Relaxed structures: V12AuSi3

In V12AuSi3, one V atom in 24 (site 4 of 5) was replaced by Mn, Fe or Ta. All runs used one cell of 32 atoms, in which the atoms and the lattice relaxed.

V12AuSi3 (Pmmm), relaxed in r2SCAN:
{"group": "Pmmm", "cell": {"a": 4.722, "b": 4.732, "c": 9.412}, "sites": [["Au", "1f", 0.5, 0.5, 0], ["Si", "1h", 0.5, 0.5, 0.5], ["Si", "2q", 0, 0, 0.252], ["V", "2i", 0.2449, 0, 0], ["V", "2j", 0.2534, 0, 0.5], ["V", "2r", 0, 0.5, 0.1248], ["V", "2r", 0, 0.5, 0.3701], ["V", "4v", 0.5, 0.2454, 0.2578]]}

V12AuSi3 (Pmmm), relaxed in PBEsol:
{"group": "Pmmm", "cell": {"a": 4.696, "b": 4.7, "c": 9.359}, "sites": [["Au", "1f", 0.5, 0.5, 0], ["Si", "1h", 0.5, 0.5, 0.5], ["Si", "2q", 0, 0, 0.252], ["V", "2i", 0.244, 0, 0], ["V", "2j", 0.2516, 0, 0.5], ["V", "2r", 0, 0.5, 0.1259], ["V", "2r", 0, 0.5, 0.3705], ["V", "4v", 0.5, 0.2446, 0.257]]}

Mn substituting for V (site 4 of 5) in V12AuSi3 (Pmmm), 1 in 24, relaxed in r2SCAN:
{"group": "Fmm2", "cell": {"a": 9.414, "b": 9.416, "c": 18.822}, "sites": [["Au", "8d", 0.249, 0, 0.2501], ["Mn", "4a", 0, 0, 0.4359], ["Si", "8c", 0, 0.2477, 0.3761], ["Si", "8c", 0, 0.2493, 0.6238], ["Si", "8d", 0.2484, 0, 0.5001], ["V", "4a", 0, 0, 0.0643], ["V", "4a", 0, 0, 0.1864], ["V", "4a", 0, 0, 0.3162], ["V", "4a", 0, 0, 0.5618], ["V", "4a", 0, 0, 0.6885], ["V", "4a", 0, 0, 0.8123], ["V", "4a", 0, 0, 0.9347], ["V", "16e", 0.1217, 0.25, 0.2505], ["V", "16e", 0.1258, 0.2498, 0.4995], ["V", "16e", 0.2498, 0.1276, 0.3791], ["V", "16e", 0.25, 0.1271, 0.6208]]}

Mn substituting for V (site 4 of 5) in V12AuSi3 (Pmmm), 1 in 24, relaxed in PBEsol:
{"group": "Fmm2", "cell": {"a": 9.355, "b": 9.363, "c": 18.717}, "sites": [["Au", "8d", 0.2492, 0, 0.2501], ["Mn", "4a", 0, 0, 0.4356], ["Si", "8c", 0, 0.2482, 0.3761], ["Si", "8c", 0, 0.2491, 0.6238], ["Si", "8d", 0.2482, 0, 0.5], ["V", "4a", 0, 0, 0.0642], ["V", "4a", 0, 0, 0.1859], ["V", "4a", 0, 0, 0.3165], ["V", "4a", 0, 0, 0.5622], ["V", "4a", 0, 0, 0.6877], ["V", "4a", 0, 0, 0.8133], ["V", "4a", 0, 0, 0.935], ["V", "16e", 0.1214, 0.2497, 0.2505], ["V", "16e", 0.1251, 0.2497, 0.4995], ["V", "16e", 0.2497, 0.1278, 0.3787], ["V", "16e", 0.2498, 0.1275, 0.6212]]}

Fe substituting for V (site 4 of 5) in V12AuSi3 (Pmmm), 1 in 24, relaxed in r2SCAN:
{"group": "Fmm2", "cell": {"a": 9.408, "b": 9.409, "c": 18.827}, "sites": [["Au", "8c", 0, 0.2492, 0.25], ["Fe", "4a", 0, 0, 0.0638], ["Si", "8c", 0, 0.2486, 0.9997], ["Si", "8d", 0.2478, 0, 0.1242], ["Si", "8d", 0.249, 0, 0.8762], ["V", "4a", 0, 0, 0.1846], ["V", "4a", 0, 0, 0.3138], ["V", "4a", 0, 0, 0.436], ["V", "4a", 0, 0, 0.5652], ["V", "4a", 0, 0, 0.6874], ["V", "4a", 0, 0, 0.8116], ["V", "4a", 0, 0, 0.9381], ["V", "16e", 0.1272, 0.2499, 0.8793], ["V", "16e", 0.1279, 0.2498, 0.6209], ["V", "16e", 0.2497, 0.1215, 0.2493], ["V", "16e", 0.2499, 0.1259, 0.0004]]}

Fe substituting for V (site 4 of 5) in V12AuSi3 (Pmmm), 1 in 24, relaxed in PBEsol:
{"group": "Fmm2", "cell": {"a": 9.351, "b": 9.352, "c": 18.725}, "sites": [["Au", "8c", 0, 0.2495, 0.25], ["Fe", "4a", 0, 0, 0.0639], ["Si", "8c", 0, 0.2485, 0.9998], ["Si", "8d", 0.2481, 0, 0.1242], ["Si", "8d", 0.2489, 0, 0.8761], ["V", "4a", 0, 0, 0.1847], ["V", "4a", 0, 0, 0.314], ["V", "4a", 0, 0, 0.4361], ["V", "4a", 0, 0, 0.565], ["V", "4a", 0, 0, 0.6864], ["V", "4a", 0, 0, 0.8123], ["V", "4a", 0, 0, 0.9377], ["V", "16e", 0.1275, 0.2497, 0.8789], ["V", "16e", 0.128, 0.25, 0.6212], ["V", "16e", 0.2495, 0.1212, 0.2493], ["V", "16e", 0.2498, 0.1251, 0.0005]]}

Ta substituting for V (site 4 of 5) in V12AuSi3 (Pmmm), 1 in 24, relaxed in r2SCAN:
{"group": "Fmm2", "cell": {"a": 9.49, "b": 9.496, "c": 18.899}, "sites": [["Au", "8d", 0.2486, 0, 0.7496], ["Si", "8c", 0, 0.2457, 0.8753], ["Si", "8c", 0, 0.2493, 0.1243], ["Si", "8d", 0.2456, 0, 0.0006], ["Ta", "4a", 0, 0, 0.4362], ["V", "4a", 0, 0, 0.0652], ["V", "4a", 0, 0, 0.1871], ["V", "4a", 0, 0, 0.307], ["V", "4a", 0, 0, 0.5689], ["V", "4a", 0, 0, 0.6872], ["V", "4a", 0, 0, 0.8124], ["V", "4a", 0, 0, 0.9353], ["V", "16e", 0.1227, 0.249, 0.2498], ["V", "16e", 0.127, 0.2492, 0.0004], ["V", "16e", 0.2483, 0.1274, 0.8786], ["V", "16e", 0.2499, 0.1279, 0.6214]]}

Ta substituting for V (site 4 of 5) in V12AuSi3 (Pmmm), 1 in 24, relaxed in PBEsol:
{"group": "Fmm2", "cell": {"a": 9.431, "b": 9.44, "c": 18.796}, "sites": [["Au", "8c", 0, 0.2486, 0.7503], ["Si", "8c", 0, 0.2453, 0.4993], ["Si", "8d", 0.2455, 0, 0.6248], ["Si", "8d", 0.2493, 0, 0.3758], ["Ta", "4a", 0, 0, 0.0635], ["V", "4a", 0, 0, 0.1926], ["V", "4a", 0, 0, 0.3132], ["V", "4a", 0, 0, 0.4348], ["V", "4a", 0, 0, 0.5645], ["V", "4a", 0, 0, 0.6873], ["V", "4a", 0, 0, 0.8133], ["V", "4a", 0, 0, 0.9313], ["V", "16e", 0.128, 0.2486, 0.6218], ["V", "16e", 0.1284, 0.2499, 0.8781], ["V", "16e", 0.2491, 0.1225, 0.2504], ["V", "16e", 0.2492, 0.1262, 0.4995]]}
